Relaxed surfaces of Mg2ScBiO6 (R3)

Miller indices refer to the conventional cell with roughly a = 5.3 Å, c = 14.3 Å. A slab's termination, or an adsorbate's site, needn't be the most stable one. Unless it was free, the lattice is the bulk crystal's, which may come from another functional.

A (11-20) slab (3 Bi, 6 Mg, 18 O and 3 Sc atoms), relaxed in r2SCAN with the first 10 atoms held:
30
Lattice="5.6456 0 0 0.6822 7.709 0 0 0 22.3066" pbc="T T F"
O 0.191 1.947 8.898
O 4.105 4.638 9.165
O 2.615 6.952 9.156
Bi 1.795 1.156 9.955
Mg 4.279 2.755 9.955
Sc 2.081 4.975 9.955
Mg 4.612 6.605 9.955
O 3.761 0.776 10.74
O 2.27 3.093 10.761
O 0.524 5.804 11.011
O 3.514 5.893 6.241
O 5.144 3.095 6.535
O 0.869 0.778 6.58
Sc 4.758 1.1 7.31
Mg 1.41 2.628 7.268
Bi 4.905 4.97 7.315
Mg 2.007 6.706 7.265
O 1.328 4.658 7.898
O 5.482 6.894 8.078
O 3.001 1.938 8.337
O 3.331 5.769 11.611
O 5.173 3.074 11.835
O 0.974 0.799 11.884
Sc 4.414 1.135 12.64
Mg 1.641 2.793 12.643
Bi 5.036 5.01 12.608
Mg 1.706 6.589 12.563
O 1.242 4.623 13.391
O 5.427 6.928 13.36
O 3.129 2.066 13.572

A (11-20) slab (3 Bi, 6 Mg, 18 O and 3 Sc atoms), relaxed in r2SCAN with the first 10 atoms held:
30
Lattice="5.6456 0 0 0.6822 7.709 0 0 0 22.3066" pbc="T T F"
O 3.129 2.066 6.238
O 1.242 4.623 6.418
O 5.427 6.928 6.45
Sc 4.414 1.135 7.169
Mg 1.641 2.793 7.167
Bi 5.036 5.01 7.202
Mg 1.706 6.589 7.247
O 0.974 0.799 7.925
O 5.173 3.074 7.975
O 3.331 5.769 8.198
O 0.515 5.776 8.85
O 3.748 0.775 9.083
O 2.277 3.12 9.077
Bi 1.791 1.165 9.815
Mg 4.251 2.758 9.793
Sc 2.052 4.963 9.925
Mg 4.614 6.606 9.851
O 4.092 4.628 10.57
O 2.633 6.934 10.586
O 5.798 1.975 10.811
O 2.974 1.94 11.461
O 5.483 6.883 11.709
O 1.311 4.66 11.92
Sc 4.734 1.112 12.422
Bi 4.865 4.958 12.446
Mg 1.383 2.63 12.512
Mg 1.982 6.722 12.499
O 0.849 0.796 13.164
O 5.115 3.09 13.228
O 3.485 5.896 13.518

A (11-20) slab with H added as an adsorbate (3 Bi, 1 H, 6 Mg, 18 O and 3 Sc atoms, net moment 1 μB), relaxed in r2SCAN with the first 10 atoms held:
31
Lattice="5.6456 0 0 0.6822 7.709 0 0 0 22.3066" pbc="T T F"
O 3.129 2.066 6.238
O 1.242 4.623 6.418
O 5.427 6.928 6.45
Sc 4.414 1.135 7.169
Mg 1.641 2.793 7.167
Bi 5.036 5.01 7.202
Mg 1.706 6.589 7.247
O 0.974 0.799 7.925
O 5.173 3.074 7.975
O 3.331 5.769 8.198
O 0.531 5.768 8.851
O 3.73 0.788 9.086
O 2.282 3.142 9.082
Bi 1.762 1.193 9.783
Mg 4.261 2.771 9.814
Mg 4.629 6.603 9.845
Sc 2.072 4.967 9.98
O 4.122 4.641 10.624
O 2.639 6.961 10.58
O 5.767 1.908 10.825
O 2.858 1.954 11.475
O 5.557 6.915 11.651
O 1.329 4.639 11.993
Mg 1.204 2.591 12.44
Mg 1.85 6.996 12.385
Sc 4.351 0.974 12.532
Bi 4.892 4.987 12.539
O 5.018 2.86 13.283
O 0.547 0.911 13.395
O 3.59 7.377 13.468
H 2.457 0.072 14.222

A (11-20) slab with H added as an adsorbate (3 Bi, 1 H, 6 Mg, 18 O and 3 Sc atoms, net moment 1 μB), relaxed in r2SCAN with the first 10 atoms held:
31
Lattice="5.6456 0 0 0.6822 7.709 0 0 0 22.3066" pbc="T T F"
O 3.514 5.893 6.238
O 5.144 3.095 6.532
O 0.869 0.778 6.577
Sc 4.758 1.1 7.307
Mg 1.41 2.628 7.265
Bi 4.905 4.97 7.312
Mg 2.007 6.706 7.262
O 1.328 4.658 7.895
O 5.482 6.894 8.075
O 3.001 1.938 8.334
O 5.814 1.953 8.93
O 4.111 4.636 9.176
O 2.659 6.942 9.161
Bi 1.809 1.145 9.921
Mg 4.274 2.792 9.902
Sc 2.058 5.001 9.881
Mg 4.606 6.493 10.05
O 2.317 3.112 10.635
O 3.756 0.726 10.727
O 0.581 5.81 10.955
O 3.3 5.731 11.6
O 0.994 0.861 11.84
O 5.173 3.082 11.765
Mg 1.492 2.911 12.406
Mg 1.569 6.602 12.429
Sc 4.433 1.294 12.493
Bi 4.297 4.523 13.042
O 1.084 4.758 13.159
O 3.18 2.55 13.383
O 5.842 7.495 13.688
H 5.605 7.187 14.563

A (11-20) slab with H added as an adsorbate (3 Bi, 1 H, 6 Mg, 18 O and 3 Sc atoms, net moment 1 μB), relaxed in r2SCAN with the first 10 atoms held:
31
Lattice="5.6456 0 0 0.6822 7.709 0 0 0 22.3066" pbc="T T F"
O 3.129 2.066 6.238
O 1.242 4.623 6.418
O 5.427 6.928 6.45
Sc 4.414 1.135 7.169
Mg 1.641 2.793 7.167
Bi 5.036 5.01 7.202
Mg 1.706 6.589 7.247
O 0.974 0.799 7.925
O 5.173 3.074 7.975
O 3.331 5.769 8.198
O 6.131 5.78 8.834
O 2.337 3.069 9.043
O 3.778 0.724 9.127
Bi 1.83 1.139 9.799
Mg 4.304 2.826 9.815
Sc 2.094 4.94 9.805
Mg 4.642 6.529 10.008
O 2.535 6.931 10.599
O 4.017 4.627 10.726
O 0.198 1.927 10.825
O 2.953 1.98 11.48
O 1.027 4.631 11.497
O 5.299 6.984 11.876
Sc 4.652 1.205 12.307
Mg 1.557 6.485 12.308
Mg 1.403 2.907 12.444
Bi 4.51 4.854 12.789
O 2.327 4.785 13.215
O 1.001 0.563 13.254
O 5.191 2.88 13.288
H 1.003 0.641 14.209

A (11-20) slab with H added as an adsorbate (3 Bi, 1 H, 6 Mg, 18 O and 3 Sc atoms, net moment 1 μB), relaxed in r2SCAN with the first 10 atoms held:
31
Lattice="5.6456 0 0 0.6822 7.709 0 0 0 22.3066" pbc="T T F"
O 3.514 5.893 6.238
O 5.144 3.095 6.532
O 0.869 0.778 6.577
Sc 4.758 1.1 7.307
Mg 1.41 2.628 7.265
Bi 4.905 4.97 7.312
Mg 2.007 6.706 7.262
O 1.328 4.658 7.895
O 5.482 6.894 8.075
O 3.001 1.938 8.334
O 5.808 1.941 8.98
O 4.124 4.625 9.184
O 2.713 6.944 9.154
Sc 2.044 4.996 9.825
Mg 4.703 6.513 9.917
Bi 1.827 1.137 9.955
Mg 4.291 2.817 10.04
O 3.779 0.702 10.714
O 2.292 3.102 10.7
O 0.62 5.79 10.789
O 3.326 5.792 11.757
O 1.023 0.784 11.928
O 5.045 3.058 12.019
H 3.822 6.588 12.028
Sc 4.606 1.019 12.491
Mg 1.584 2.897 12.53
Mg 1.438 6.332 12.457
O 5.296 6.914 13.257
O 3.3 2.263 13.45
O 1.172 4.588 13.455
Bi 4.738 4.729 13.457

A (11-20) slab with H added as an adsorbate (3 Bi, 1 H, 6 Mg, 18 O and 3 Sc atoms, net moment 1 μB), relaxed in r2SCAN with the first 10 atoms held:
31
Lattice="5.6456 0 0 0.6822 7.709 0 0 0 22.3066" pbc="T T F"
O 3.514 5.893 6.238
O 5.144 3.095 6.532
O 0.869 0.778 6.577
Sc 4.758 1.1 7.307
Mg 1.41 2.628 7.265
Bi 4.905 4.97 7.312
Mg 2.007 6.706 7.262
O 1.328 4.658 7.895
O 5.482 6.894 8.075
O 3.001 1.938 8.334
O 0.192 1.971 8.954
O 2.617 6.94 9.147
O 4.108 4.618 9.173
Bi 1.853 1.149 9.918
Sc 2.065 4.994 9.894
Mg 4.335 2.799 10.022
Mg 4.627 6.512 9.97
O 3.824 0.73 10.657
O 2.345 3.109 10.698
O 6.113 5.61 11.062
O 3.3 5.846 11.468
O 1.068 0.781 11.84
O 5.195 2.992 11.975
Mg 1.676 6.528 12.417
Sc 4.586 1.063 12.461
Mg 1.543 2.845 12.472
Bi 4.762 5.068 12.815
O 1.619 4.647 13.432
O 5.627 7.066 13.358
O 3.083 2.043 13.507
H 1.685 4.611 14.39
